Relaxed structures from a DFT study of the hcp Ru(0001) / 4 atomic planes of rock-salt TaN(001) / hcp Ru(0001) junction

They can include metastable forms and reference structures, such as a clean host or a free molecule. Learned potentials proposed many of the starting structures, and made any amorphous part.

The stack (N40Ru150Ta40), relaxed in r2SCAN under constraints:
230
Lattice="9.7775 0 0 0.25 9.7727 0 0 0 42" pbc="T T F"
Ru 8.269 0.436 6.5
Ru 1.116 1.087 6.5
Ru 3.74 1.739 6.5
Ru 6.364 2.39 6.5
Ru 8.988 3.042 6.5
Ru 1.834 3.694 6.5
Ru 4.458 4.345 6.5
Ru 7.082 4.997 6.5
Ru 9.706 5.648 6.5
Ru 2.553 6.3 6.5
Ru 5.177 6.951 6.5
Ru 7.801 7.603 6.5
Ru 0.647 8.254 6.5
Ru 3.271 8.906 6.5
Ru 5.895 9.557 6.5
Ru 2.622 0.65 8.628
Ru 5.246 1.301 8.628
Ru 7.87 1.953 8.628
Ru 0.717 2.604 8.628
Ru 3.341 3.256 8.628
Ru 5.965 3.907 8.628
Ru 8.589 4.559 8.628
Ru 1.435 5.21 8.628
Ru 4.059 5.862 8.628
Ru 6.683 6.513 8.628
Ru 9.307 7.165 8.628
Ru 2.154 7.816 8.628
Ru 4.778 8.468 8.628
Ru 7.402 9.12 8.628
Ru 10.026 9.771 8.628
Ru 8.292 0.435 10.743
Ru 6.364 2.386 10.741
Ru 9.017 3.04 10.744
Ru 4.446 4.333 10.746
Ru 7.086 4.998 10.742
Ru 5.17 6.94 10.741
Ru 7.811 7.605 10.741
Ru 5.891 9.551 10.743
Ru 1.116 1.094 10.778
Ru 3.726 1.735 10.757
Ru 1.824 3.693 10.782
Ru 9.726 5.649 10.757
Ru 2.539 6.297 10.767
Ru 0.651 8.264 10.767
Ru 3.257 8.912 10.762
Ru 5.248 1.29 12.815
Ru 7.89 1.962 12.812
Ru 5.974 3.909 12.807
Ru 8.602 4.566 12.836
Ru 4.051 5.839 12.846
Ru 6.688 6.525 12.814
Ru 4.777 8.439 12.824
Ru 7.414 9.13 12.816
Ru 0.019 0.022 12.941
Ru 2.592 0.667 12.936
Ru 3.309 3.251 12.902
Ru 9.314 7.176 12.877
Ru 2.157 7.815 12.918
Ru 0.745 2.604 12.981
Ru 1.454 5.194 12.966
Ru 6.391 2.387 14.932
Ru 7.134 5.012 14.938
Ru 5.157 6.939 14.943
Ru 5.881 9.544 14.92
Ru 8.176 0.457 14.959
Ru 3.808 1.719 14.988
Ru 8.893 3.074 14.968
Ru 4.508 4.33 14.957
Ru 9.634 5.696 14.982
Ru 7.809 7.622 14.965
Ru 0.63 8.259 15.034
Ru 3.306 8.882 14.998
Ru 2.547 6.311 15.076
Ru 1.101 1.058 15.308
Ru 1.824 3.725 15.33
Ta 5.908 0.953 17.207
Ta 6.931 3.762 17.21
Ta 3.032 1.865 17.336
Ta 9.797 2.812 17.313
Ta 4.078 4.934 17.289
Ta 1.11 5.775 17.28
Ta 7.982 6.604 17.276
Ta 5.114 7.884 17.264
Ta 2.158 8.652 17.282
Ta 9.013 9.543 17.277
N 0.984 0.86 17.602
N 2.065 3.815 17.609
N 6.02 5.77 17.842
N 3.145 6.802 17.811
N 9.927 7.654 17.824
N 7.064 8.711 17.846
N 7.859 1.83 17.85
N 4.973 2.869 17.852
N 8.894 4.719 17.853
N 4.188 9.741 17.851
N 1.141 5.758 19.647
N 2.161 8.71 19.64
N 2.937 1.862 19.665
N 0.118 2.828 19.669
N 4.006 4.809 19.659
N 7.98 6.709 19.721
N 5.09 7.747 19.713
N 9.071 9.656 19.662
N 5.892 0.892 19.829
N 6.928 3.793 19.836
Ta 0.988 0.869 19.933
Ta 2.077 3.835 19.93
Ta 7.902 1.834 19.991
Ta 4.915 2.845 19.987
Ta 8.932 4.772 19.989
Ta 5.964 5.764 19.983
Ta 3.101 6.765 19.953
Ta 0.197 7.706 19.957
Ta 7.095 8.69 19.983
Ta 4.144 9.683 19.985
Ta 3.011 1.831 22.014
Ta 9.798 2.846 22.022
Ta 4.042 4.771 22.016
Ta 1.074 5.764 22.027
Ta 2.206 8.687 22.026
Ta 9.035 9.68 22.027
Ta 5.877 0.871 22.075
Ta 6.962 3.839 22.08
Ta 7.994 6.765 22.056
Ta 5.091 7.708 22.052
N 1.002 0.892 22.178
N 2.037 3.792 22.172
N 7.824 1.862 22.339
N 5.004 2.828 22.342
N 3.094 6.709 22.286
N 0.204 7.747 22.301
N 4.184 9.655 22.345
N 8.894 4.808 22.35
N 6.029 5.762 22.364
N 7.051 8.711 22.367
N 2.968 1.82 24.155
N 0.084 2.865 24.159
N 4 4.715 24.153
N 1.132 5.768 24.168
N 8.033 6.807 24.19
N 5.038 7.662 24.195
N 2.176 8.708 24.16
N 9.074 9.739 24.158
N 5.876 0.863 24.411
N 6.956 3.821 24.392
Ta 7.929 1.882 24.673
Ta 4.912 2.817 24.695
Ta 8.967 4.954 24.733
Ta 5.99 5.768 24.729
Ta 3.093 6.604 24.726
Ta 7.046 8.65 24.721
Ta 4.119 9.561 24.725
Ta 1.017 0.935 24.805
Ta 2.047 3.743 24.788
Ta 0.227 7.878 24.755
Ru 5.918 1.013 26.706
Ru 6.645 3.683 26.68
Ru 5.46 8.199 26.949
Ru 3.216 0.409 27.047
Ru 8.633 1.667 27.02
Ru 3.941 3.025 27.038
Ru 4.683 5.65 27.02
Ru 7.373 6.256 26.953
Ru 2.829 7.569 27.039
Ru 8.134 8.837 27.016
Ru 1.443 2.339 27.073
Ru 9.316 4.28 27.062
Ru 2.178 4.962 27.064
Ru 0.196 6.888 27.075
Ru 0.932 9.493 27.087
Ru 5.566 2.553 29.025
Ru 6.272 5.142 29.049
Ru 7.411 0.618 29.077
Ru 8.132 3.196 29.118
Ru 4.357 7.128 29.125
Ru 6.972 7.767 29.089
Ru 5.091 9.74 29.057
Ru 0.293 1.243 29.195
Ru 2.933 1.912 29.193
Ru 1.018 3.86 29.201
Ru 3.644 4.515 29.165
Ru 8.874 5.785 29.168
Ru 1.732 6.475 29.195
Ru 9.597 8.392 29.188
Ru 2.458 9.079 29.192
Ru 5.935 1.042 31.231
Ru 6.644 3.642 31.227
Ru 4.766 5.599 31.25
Ru 7.36 6.247 31.243
Ru 5.471 8.213 31.24
Ru 8.077 8.86 31.247
Ru 3.336 0.383 31.264
Ru 8.547 1.682 31.254
Ru 1.408 2.336 31.267
Ru 4.06 2.989 31.262
Ru 9.267 4.282 31.264
Ru 2.13 4.947 31.267
Ru 0.214 6.889 31.268
Ru 2.855 7.554 31.267
Ru 0.935 9.501 31.266
Ru 7.442 0.599 33.381
Ru 0.289 1.25 33.381
Ru 2.913 1.902 33.381
Ru 5.537 2.553 33.381
Ru 8.161 3.205 33.381
Ru 1.007 3.856 33.381
Ru 3.631 4.508 33.381
Ru 6.255 5.159 33.381
Ru 8.879 5.811 33.381
Ru 1.726 6.462 33.381
Ru 4.35 7.114 33.381
Ru 6.974 7.765 33.381
Ru 9.598 8.417 33.381
Ru 2.444 9.068 33.381
Ru 5.068 9.72 33.381
Ru 3.312 0.385 35.508
Ru 5.936 1.036 35.508
Ru 8.56 1.688 35.508
Ru 1.406 2.339 35.508
Ru 4.03 2.991 35.508
Ru 6.654 3.642 35.508
Ru 9.278 4.294 35.508
Ru 2.125 4.945 35.508
Ru 4.749 5.597 35.508
Ru 7.373 6.248 35.508
Ru 0.219 6.9 35.508
Ru 2.843 7.551 35.508
Ru 5.467 8.203 35.508
Ru 8.091 8.854 35.508
Ru 0.938 9.506 35.508

The stack (N40Ru150Ta40), relaxed in r2SCAN under constraints:
230
Lattice="9.7775 0 0 0.25 9.7727 0 0 0 42" pbc="T T F"
Ru 8.269 0.436 6.5
Ru 1.116 1.087 6.5
Ru 3.74 1.739 6.5
Ru 6.364 2.39 6.5
Ru 8.988 3.042 6.5
Ru 1.834 3.694 6.5
Ru 4.458 4.345 6.5
Ru 7.082 4.997 6.5
Ru 9.706 5.648 6.5
Ru 2.553 6.3 6.5
Ru 5.177 6.951 6.5
Ru 7.801 7.603 6.5
Ru 0.647 8.254 6.5
Ru 3.271 8.906 6.5
Ru 5.895 9.557 6.5
Ru 2.622 0.65 8.628
Ru 5.246 1.301 8.628
Ru 7.87 1.953 8.628
Ru 0.717 2.604 8.628
Ru 3.341 3.256 8.628
Ru 5.965 3.907 8.628
Ru 8.589 4.559 8.628
Ru 1.435 5.21 8.628
Ru 4.059 5.862 8.628
Ru 6.683 6.513 8.628
Ru 9.307 7.165 8.628
Ru 2.154 7.816 8.628
Ru 4.778 8.468 8.628
Ru 7.402 9.12 8.628
Ru 10.026 9.771 8.628
Ru 8.274 0.438 10.742
Ru 6.358 2.38 10.741
Ru 8.999 3.045 10.741
Ru 7.079 4.991 10.743
Ru 9.73 5.647 10.744
Ru 7.801 7.599 10.741
Ru 0.677 8.252 10.745
Ru 5.883 9.545 10.745
Ru 1.134 1.089 10.758
Ru 3.727 1.737 10.767
Ru 1.838 3.703 10.768
Ru 4.444 4.351 10.762
Ru 2.552 6.306 10.778
Ru 5.163 6.946 10.756
Ru 3.261 8.905 10.782
Ru 0.011 0.006 12.84
Ru 5.24 1.277 12.843
Ru 7.876 1.966 12.814
Ru 5.964 3.881 12.822
Ru 8.602 4.569 12.816
Ru 6.687 6.504 12.814
Ru 9.327 7.175 12.813
Ru 7.412 9.122 12.807
Ru 0.724 2.617 12.881
Ru 3.342 3.256 12.918
Ru 1.457 5.232 12.947
Ru 4.029 5.88 12.934
Ru 4.748 8.461 12.896
Ru 2.64 0.633 12.963
Ru 2.183 7.816 12.983
Ru 8.323 0.452 14.941
Ru 6.342 2.379 14.938
Ru 7.072 4.984 14.92
Ru 7.833 7.601 14.934
Ru 1.047 1.138 14.985
Ru 8.986 3.06 14.967
Ru 1.823 3.694 15.047
Ru 4.498 4.325 14.995
Ru 9.611 5.671 14.96
Ru 5.248 6.931 14.989
Ru 0.555 8.287 14.969
Ru 5.94 9.543 14.952
Ru 3.737 1.748 15.065
Ru 2.536 6.273 15.305
Ru 3.262 8.942 15.331
Ta 7.379 6.182 17.205
Ta 8.405 8.99 17.215
Ta 5.3 0.41 17.282
Ta 2.328 1.238 17.28
Ta 9.204 2.068 17.28
Ta 6.337 3.347 17.26
Ta 3.38 4.116 17.285
Ta 0.455 5.017 17.28
Ta 4.509 7.111 17.337
Ta 1.495 8.053 17.313
N 2.459 6.1 17.599
N 3.54 9.057 17.612
N 7.242 1.234 17.841
N 4.367 2.27 17.816
N 1.372 3.123 17.819
N 8.287 4.176 17.847
N 0.336 0.182 17.854
N 5.409 5.206 17.852
N 9.331 7.063 17.851
N 6.445 8.105 17.852
N 2.363 1.225 19.645
N 3.384 4.175 19.642
N 5.227 0.274 19.659
N 9.204 2.175 19.722
N 6.315 3.214 19.71
N 0.516 5.12 19.659
N 4.407 7.099 19.671
N 1.59 8.066 19.665
N 7.365 6.132 19.832
N 8.401 9.032 19.837
Ta 2.454 6.105 19.933
Ta 3.546 9.074 19.929
Ta 0.376 0.236 19.991
Ta 7.185 1.231 19.982
Ta 4.326 2.23 19.953
Ta 1.422 3.172 19.958
Ta 8.32 4.156 19.982
Ta 5.369 5.147 19.985
Ta 9.377 7.072 19.991
Ta 6.387 8.086 19.989
Ta 5.265 0.236 22.019
Ta 2.296 1.231 22.027
Ta 3.431 4.156 22.027
Ta 0.48 5.147 22.024
Ta 4.489 7.072 22.018
Ta 1.498 8.086 22.02
Ta 9.214 2.229 22.056
Ta 6.31 3.171 22.052
Ta 7.343 6.105 22.076
Ta 8.435 9.073 22.08
N 2.477 6.132 22.177
N 3.512 9.032 22.172
N 4.315 2.174 22.288
N 1.426 3.214 22.299
N 9.296 7.099 22.339
N 6.478 8.066 22.344
N 0.339 0.274 22.35
N 7.251 1.225 22.364
N 8.273 4.175 22.368
N 5.404 5.12 22.35
N 5.225 0.182 24.156
N 2.353 1.234 24.168
N 9.256 2.27 24.194
N 6.261 3.122 24.189
N 3.398 4.176 24.162
N 0.521 5.206 24.157
N 4.442 7.064 24.159
N 1.556 8.105 24.157
N 7.347 6.1 24.41
N 8.428 9.056 24.398
Ta 0.411 0.407 24.726
Ta 7.218 1.239 24.73
Ta 4.315 2.068 24.731
Ta 1.448 3.348 24.748
Ta 8.269 4.117 24.725
Ta 5.344 5.014 24.731
Ta 9.398 7.11 24.672
Ta 6.383 8.053 24.696
Ta 2.49 6.183 24.804
Ta 3.516 8.992 24.796
Ru 7.435 6.277 26.704
Ru 8.159 8.946 26.678
Ru 8.634 1.754 26.942
Ru 5.944 1.142 27.025
Ru 4.109 3.066 27.043
Ru 6.719 3.699 26.965
Ru 9.394 4.329 27.014
Ru 4.732 5.675 27.05
Ru 0.368 6.936 27.02
Ru 5.452 8.292 27.041
Ru 3.442 0.457 27.07
Ru 1.463 2.384 27.07
Ru 2.191 4.989 27.089
Ru 2.952 7.606 27.076
Ru 1.062 9.548 27.056
Ru 7.538 0.638 29.046
Ru 7.08 7.821 29.027
Ru 5.622 2.621 29.13
Ru 8.24 3.261 29.091
Ru 6.355 5.237 29.064
Ru 8.927 5.885 29.074
Ru 9.645 8.467 29.111
Ru 4.909 0.01 29.171
Ru 0.36 1.282 29.165
Ru 2.996 1.97 29.196
Ru 1.084 3.885 29.187
Ru 3.722 4.574 29.193
Ru 1.806 6.509 29.195
Ru 4.448 7.179 29.196
Ru 2.532 9.127 29.202
Ru 8.624 1.741 31.243
Ru 6.736 3.708 31.241
Ru 9.342 4.356 31.247
Ru 7.45 6.31 31.231
Ru 8.159 8.91 31.227
Ru 3.394 0.443 31.267
Ru 6.032 1.094 31.252
Ru 1.478 2.385 31.268
Ru 4.119 3.049 31.268
Ru 2.199 4.996 31.266
Ru 4.85 5.652 31.265
Ru 0.283 6.951 31.253
Ru 2.921 7.603 31.268
Ru 5.574 8.257 31.264
Ru 1.003 9.55 31.264
Ru 4.896 0.003 33.382
Ru 7.52 0.655 33.382
Ru 0.367 1.306 33.382
Ru 2.991 1.958 33.382
Ru 5.615 2.609 33.382
Ru 8.239 3.261 33.382
Ru 1.085 3.912 33.382
Ru 3.709 4.564 33.382
Ru 6.333 5.215 33.382
Ru 8.957 5.867 33.382
Ru 1.804 6.518 33.382
Ru 4.428 7.17 33.382
Ru 7.052 7.821 33.382
Ru 9.676 8.473 33.382
Ru 2.522 9.124 33.382
Ru 3.39 0.441 35.509
Ru 6.014 1.092 35.509
Ru 8.638 1.744 35.509
Ru 1.484 2.395 35.509
Ru 4.108 3.047 35.509
Ru 6.732 3.698 35.509
Ru 9.356 4.35 35.509
Ru 2.203 5.001 35.509
Ru 4.827 5.653 35.509
Ru 7.451 6.304 35.509
Ru 0.297 6.956 35.509
Ru 2.921 7.607 35.509
Ru 5.545 8.259 35.509
Ru 8.169 8.91 35.509
Ru 1.016 9.562 35.509

The stack (N40Ru150Ta40), relaxed in r2SCAN under constraints:
230
Lattice="9.7775 0 0 0.25 9.7727 0 0 0 42" pbc="T T F"
Ru 8.269 0.436 6.5
Ru 1.116 1.087 6.5
Ru 3.74 1.739 6.5
Ru 6.364 2.39 6.5
Ru 8.988 3.042 6.5
Ru 1.834 3.694 6.5
Ru 4.458 4.345 6.5
Ru 7.082 4.997 6.5
Ru 9.706 5.648 6.5
Ru 2.553 6.3 6.5
Ru 5.177 6.951 6.5
Ru 7.801 7.603 6.5
Ru 0.647 8.254 6.5
Ru 3.271 8.906 6.5
Ru 5.895 9.557 6.5
Ru 2.622 0.65 8.628
Ru 5.246 1.301 8.628
Ru 7.87 1.953 8.628
Ru 0.717 2.604 8.628
Ru 3.341 3.256 8.628
Ru 5.965 3.907 8.628
Ru 8.589 4.559 8.628
Ru 1.435 5.21 8.628
Ru 4.059 5.862 8.628
Ru 6.683 6.513 8.628
Ru 9.307 7.165 8.628
Ru 2.154 7.816 8.628
Ru 4.778 8.468 8.628
Ru 7.402 9.12 8.628
Ru 10.026 9.771 8.628
Ru 1.11 1.077 10.741
Ru 3.75 1.741 10.742
Ru 1.83 3.688 10.743
Ru 4.481 4.344 10.744
Ru 2.553 6.295 10.741
Ru 5.205 6.95 10.745
Ru 0.636 8.242 10.746
Ru 3.275 8.907 10.742
Ru 8.256 0.434 10.768
Ru 6.368 2.4 10.768
Ru 8.974 3.048 10.763
Ru 7.082 5.003 10.777
Ru 9.693 5.643 10.756
Ru 7.79 7.602 10.781
Ru 5.914 9.559 10.757
Ru 2.627 0.662 12.815
Ru 0.716 2.577 12.824
Ru 3.354 3.267 12.815
Ru 1.44 5.199 12.814
Ru 4.081 5.87 12.813
Ru 2.165 7.819 12.809
Ru 4.791 8.475 12.838
Ru 10.018 9.748 12.845
Ru 5.253 1.312 12.879
Ru 7.873 1.952 12.918
Ru 5.985 3.93 12.94
Ru 8.558 4.576 12.933
Ru 9.276 7.161 12.897
Ru 6.711 6.513 12.983
Ru 7.419 9.103 12.965
Ru 1.094 1.075 14.942
Ru 1.824 3.678 14.922
Ru 2.585 6.294 14.932
Ru 0.692 8.241 14.949
Ru 3.323 8.921 14.941
Ru 3.745 1.756 14.969
Ru 6.351 2.397 15.04
Ru 9.02 3.02 14.996
Ru 4.366 4.361 14.966
Ru 9.776 5.627 14.976
Ru 5.083 6.983 14.971
Ru 5.827 9.606 14.986
Ru 8.263 0.447 15.074
Ru 7.072 4.971 15.302
Ru 7.794 7.636 15.325
Ta 2.116 4.859 17.212
Ta 3.143 7.679 17.218
Ta 3.94 0.763 17.272
Ta 1.076 2.019 17.264
Ta 7.88 2.789 17.286
Ta 4.97 3.694 17.282
Ta 9.002 5.779 17.321
Ta 6.004 6.727 17.313
Ta 0.279 8.86 17.282
Ta 7.086 9.693 17.288
N 6.957 4.767 17.623
N 8.042 7.735 17.608
N 8.871 0.946 17.823
N 0.131 3.871 17.833
N 4.081 5.727 17.845
N 1.169 6.796 17.816
N 2.225 9.708 17.841
N 5.871 1.804 17.854
N 3.035 2.835 17.864
N 5.103 8.65 17.855
N 8.953 5.802 19.624
N 1.034 1.872 19.739
N 7.907 2.864 19.657
N 2.09 4.812 19.702
N 6.082 6.728 19.659
N 3.129 7.72 19.703
N 9.978 8.701 19.674
N 7.109 9.657 19.658
N 3.936 0.875 19.829
N 5.034 3.822 19.787
Ta 1.154 6.741 19.923
Ta 8.038 7.736 19.938
Ta 8.832 0.909 19.96
Ta 5.956 1.846 20.003
Ta 3 2.853 20.015
Ta 0.099 3.847 19.953
Ta 7.027 4.817 19.962
Ta 4.066 5.779 19.97
Ta 5.121 8.669 19.988
Ta 2.182 9.646 19.982
Ta 7.901 2.829 22.039
Ta 8.965 5.768 21.993
Ta 6.009 6.767 22.012
Ta 0.26 8.745 22.035
Ta 7.098 9.703 22.028
Ta 3.935 0.875 22.072
Ta 1.042 1.868 22.089
Ta 4.943 3.794 22.051
Ta 2.097 4.76 22.055
Ta 3.137 7.71 22.05
N 6.937 4.79 22.218
N 8.034 7.738 22.185
N 8.839 0.894 22.308
N 5.89 1.877 22.348
N 0.1 3.804 22.301
N 1.161 6.742 22.27
N 2.247 9.684 22.349
N 3.021 2.805 22.394
N 4.064 5.751 22.353
N 5.111 8.729 22.356
N 1.029 1.825 24.196
N 7.894 2.893 24.165
N 2.064 4.735 24.175
N 8.944 5.8 24.152
N 6.097 6.804 24.161
N 3.097 7.663 24.185
N 0.228 8.699 24.17
N 7.12 9.727 24.159
N 3.934 0.865 24.414
N 5.019 3.834 24.377
Ta 5.974 1.877 24.674
Ta 2.973 2.824 24.715
Ta 7.013 4.938 24.72
Ta 4.058 5.784 24.729
Ta 1.141 6.616 24.736
Ta 5.107 8.653 24.721
Ta 2.181 9.55 24.742
Ta 8.839 0.95 24.803
Ta 9.866 3.77 24.792
Ta 8.054 7.871 24.756
Ru 4.014 1.054 26.718
Ru 4.738 3.721 26.688
Ru 5.464 6.303 26.94
Ru 6.726 1.712 27.02
Ru 2.778 5.692 27.03
Ru 0.945 7.616 27.047
Ru 3.55 8.252 26.971
Ru 6.222 8.878 27.012
Ru 1.314 0.451 27.059
Ru 9.307 2.384 27.081
Ru 2.032 3.07 27.052
Ru 7.418 4.33 27.052
Ru 0.272 5.009 27.069
Ru 8.072 6.935 27.07
Ru 8.799 9.539 27.093
Ru 3.662 2.599 29.029
Ru 4.369 5.188 29.048
Ru 2.936 0.015 29.068
Ru 5.509 0.663 29.077
Ru 6.228 3.245 29.113
Ru 2.453 7.171 29.134
Ru 5.073 7.812 29.095
Ru 8.165 1.286 29.198
Ru 1.027 1.958 29.202
Ru 8.891 3.905 29.205
Ru 1.739 4.563 29.175
Ru 6.969 5.832 29.169
Ru 9.604 6.52 29.199
Ru 7.693 8.436 29.19
Ru 0.553 9.126 29.199
Ru 4.032 1.088 31.235
Ru 4.741 3.688 31.231
Ru 5.456 6.292 31.245
Ru 3.568 8.258 31.245
Ru 1.431 0.429 31.27
Ru 6.642 1.729 31.257
Ru 9.279 2.382 31.272
Ru 2.156 3.036 31.268
Ru 7.363 4.328 31.267
Ru 0.225 4.993 31.271
Ru 2.864 5.645 31.256
Ru 8.087 6.935 31.271
Ru 0.95 7.6 31.271
Ru 6.173 8.907 31.25
Ru 8.807 9.547 31.27
Ru 5.539 0.645 33.385
Ru 8.163 1.296 33.385
Ru 1.009 1.948 33.385
Ru 3.633 2.599 33.385
Ru 6.257 3.251 33.385
Ru 8.881 3.902 33.385
Ru 1.728 4.554 33.385
Ru 4.352 5.205 33.385
Ru 6.976 5.857 33.385
Ru 9.6 6.508 33.385
Ru 2.446 7.16 33.385
Ru 5.07 7.811 33.385
Ru 7.694 8.463 33.385
Ru 0.541 9.114 33.385
Ru 3.165 9.766 33.385
Ru 1.408 0.431 35.513
Ru 4.032 1.082 35.513
Ru 6.656 1.734 35.513
Ru 9.28 2.385 35.513
Ru 2.127 3.037 35.513
Ru 4.751 3.688 35.513
Ru 7.375 4.34 35.513
Ru 0.221 4.991 35.513
Ru 2.845 5.643 35.513
Ru 5.469 6.294 35.513
Ru 8.093 6.946 35.513
Ru 0.94 7.597 35.513
Ru 3.564 8.249 35.513
Ru 6.188 8.9 35.513
Ru 8.812 9.552 35.513

The stack (N40Ru149Ta40), relaxed in r2SCAN under constraints:
229
Lattice="9.7775 0 0 0.25 9.7727 0 0 0 42" pbc="T T F"
Ru 8.269 0.436 6.5
Ru 1.116 1.087 6.5
Ru 3.74 1.739 6.5
Ru 6.364 2.39 6.5
Ru 8.988 3.042 6.5
Ru 1.834 3.694 6.5
Ru 4.458 4.345 6.5
Ru 7.082 4.997 6.5
Ru 9.706 5.648 6.5
Ru 2.553 6.3 6.5
Ru 5.177 6.951 6.5
Ru 7.801 7.603 6.5
Ru 0.647 8.254 6.5
Ru 3.271 8.906 6.5
Ru 5.895 9.557 6.5
Ru 2.622 0.65 8.628
Ru 5.246 1.301 8.628
Ru 7.87 1.953 8.628
Ru 0.717 2.604 8.628
Ru 3.341 3.256 8.628
Ru 5.965 3.907 8.628
Ru 8.589 4.559 8.628
Ru 1.435 5.21 8.628
Ru 4.059 5.862 8.628
Ru 6.683 6.513 8.628
Ru 9.307 7.165 8.628
Ru 2.154 7.816 8.628
Ru 4.778 8.468 8.628
Ru 7.402 9.12 8.628
Ru 10.026 9.771 8.628
Ru 8.256 0.431 10.735
Ru 1.122 1.096 10.737
Ru 8.99 3.038 10.738
Ru 1.853 3.697 10.74
Ru 9.714 5.639 10.745
Ru 2.573 6.29 10.746
Ru 0.649 8.254 10.731
Ru 3.303 8.901 10.745
Ru 3.754 1.754 10.76
Ru 6.357 2.4 10.761
Ru 4.456 4.354 10.773
Ru 7.066 4.999 10.768
Ru 5.166 6.951 10.782
Ru 7.783 7.594 10.75
Ru 5.881 9.557 10.772
Ru 9.763 0.012 12.777
Ru 2.645 0.648 12.831
Ru 7.887 1.924 12.832
Ru 0.743 2.654 12.805
Ru 8.591 4.528 12.834
Ru 1.467 5.172 12.844
Ru 9.32 7.174 12.794
Ru 2.159 7.832 12.8
Ru 5.284 1.294 12.918
Ru 3.314 3.3 12.893
Ru 5.936 3.922 12.932
Ru 6.644 6.531 12.924
Ru 7.377 9.107 12.873
Ru 4.075 5.862 12.998
Ru 4.802 8.467 12.977
Ru 1.17 1.165 14.887
Ru 3.657 1.797 14.944
Ru 9.697 5.668 14.897
Ru 2.409 6.356 14.946
Ru 0.677 8.351 14.91
Ru 3.176 8.928 14.948
Ru 8.298 0.431 14.96
Ru 6.413 2.388 14.987
Ru 9.014 3.056 14.97
Ru 7.106 4.995 14.977
Ru 7.897 7.57 14.968
Ru 4.386 4.317 15.307
Ru 5.136 6.973 15.289
Ru 5.838 9.657 15.252
Ta 2.001 2.845 16.899
Ta 0.994 0.032 17.196
Ta 5.002 2.104 17.223
Ta 8.956 4.153 17.235
Ta 0.23 6.978 17.168
Ta 7.944 1.275 17.257
Ta 6.096 5.027 17.299
Ta 3.09 5.936 17.286
Ta 7.184 8.04 17.281
Ta 4.162 8.942 17.278
N 4.015 4.01 17.515
N 5.935 0.168 17.622
N 5.118 6.994 17.559
N 1.182 4.95 17.718
N 2.919 1.123 17.777
N 0.135 2.082 17.797
N 6.991 3.13 17.787
N 8.036 6.071 17.796
N 2.188 7.923 17.81
N 9.083 8.961 17.811
N 5.003 2.107 19.545
N 8.95 4.077 19.642
N 6.015 5.045 19.586
N 3.165 5.97 19.605
N 0.224 6.969 19.647
N 7.042 7.978 19.619
N 4.172 8.944 19.582
N 7.891 1.113 19.674
N 2.115 3.101 19.741
N 1.023 0.144 19.792
Ta 5.87 0.161 19.884
Ta 3.025 1.156 19.913
Ta 0.128 2.137 19.945
Ta 6.969 3.077 19.919
Ta 4.089 4.022 19.887
Ta 1.17 5.029 19.874
Ta 8.006 6.018 19.905
Ta 5.094 6.999 19.89
Ta 2.207 7.943 19.934
Ta 9.046 8.909 19.944
Ta 5.001 2.112 21.944
Ta 6.082 5.039 21.949
Ta 3.114 6.056 21.947
Ta 1.024 0.108 22.026
Ta 7.918 1.147 22.011
Ta 2.019 3.037 21.989
Ta 8.95 4.033 21.994
Ta 0.234 6.978 21.996
Ta 7.152 7.973 21.971
Ta 4.191 8.957 21.953
N 4.03 4.076 22.115
N 5.142 6.999 22.144
N 5.944 0.146 22.166
N 1.162 5.013 22.248
N 2.988 1.131 22.263
N 0.109 2.061 22.318
N 6.968 3.073 22.263
N 8.051 5.997 22.264
N 2.199 7.987 22.32
N 9.106 8.95 22.298
N 7.889 1.076 24.127
N 4.983 2.14 24.087
N 8.943 3.995 24.114
N 6.028 5.04 24.094
N 3.194 6.069 24.094
N 0.204 6.929 24.138
N 7.087 7.949 24.114
N 4.222 9 24.088
N 2.117 3.112 24.309
N 1.035 0.147 24.351
Ta 3.072 1.156 24.632
Ta 0.069 2.102 24.629
Ta 5.924 0.187 24.738
Ta 6.947 3 24.732
Ta 4.096 4.184 24.673
Ta 1.187 5.079 24.666
Ta 7.996 5.846 24.681
Ta 5.127 7.113 24.686
Ta 2.226 7.95 24.668
Ta 9.033 8.8 24.659
Ru 1.225 0.219 26.64
Ru 1.942 2.88 26.653
Ru 9.786 4.83 26.949
Ru 2.677 5.446 26.921
Ru 0.761 7.399 26.866
Ru 3.943 0.865 26.973
Ru 6.443 1.555 27.018
Ru 9.028 2.22 26.971
Ru 4.654 3.488 26.982
Ru 7.203 4.17 27.028
Ru 5.266 6.09 26.988
Ru 7.925 6.773 27.002
Ru 3.451 8.018 26.968
Ru 5.952 8.701 27.013
Ru 8.574 9.381 26.994
Ru 9.526 0.685 29.044
Ru 2.314 1.335 28.967
Ru 0.465 3.274 29.013
Ru 3.041 3.917 29.018
Ru 1.149 5.897 29.031
Ru 1.853 8.516 28.981
Ru 6.859 0.031 29.141
Ru 4.942 1.978 29.138
Ru 7.585 2.651 29.134
Ru 5.671 4.581 29.135
Ru 8.307 5.273 29.123
Ru 3.77 6.537 29.077
Ru 6.396 7.187 29.136
Ru 9.034 7.871 29.101
Ru 4.481 9.147 29.117
Ru 1.233 0.247 31.169
Ru 3.819 0.898 31.207
Ru 6.471 1.554 31.208
Ru 9.108 2.204 31.192
Ru 1.941 2.844 31.172
Ru 4.544 3.504 31.207
Ru 7.195 4.161 31.207
Ru 9.826 4.801 31.187
Ru 2.655 5.449 31.183
Ru 5.275 6.107 31.208
Ru 7.915 6.771 31.208
Ru 0.768 7.415 31.181
Ru 3.359 8.062 31.194
Ru 6 8.715 31.208
Ru 8.639 9.379 31.202
Ru 6.87 0.032 33.322
Ru 9.494 0.683 33.322
Ru 2.341 1.335 33.322
Ru 4.965 1.986 33.322
Ru 7.589 2.638 33.322
Ru 0.435 3.289 33.322
Ru 3.059 3.941 33.322
Ru 5.683 4.592 33.322
Ru 8.307 5.244 33.322
Ru 1.154 5.895 33.322
Ru 3.778 6.547 33.322
Ru 6.402 7.198 33.322
Ru 9.026 7.85 33.322
Ru 1.872 8.501 33.322
Ru 4.496 9.153 33.322
Ru 1.223 0.246 35.45
Ru 3.847 0.897 35.45
Ru 6.471 1.549 35.45
Ru 9.095 2.2 35.45
Ru 1.942 2.852 35.45
Ru 4.566 3.503 35.45
Ru 7.19 4.155 35.45
Ru 9.814 4.806 35.45
Ru 2.66 5.458 35.45
Ru 5.284 6.109 35.45
Ru 7.908 6.761 35.45
Ru 0.755 7.412 35.45
Ru 3.379 8.064 35.45
Ru 6.003 8.715 35.45
Ru 8.627 9.367 35.45
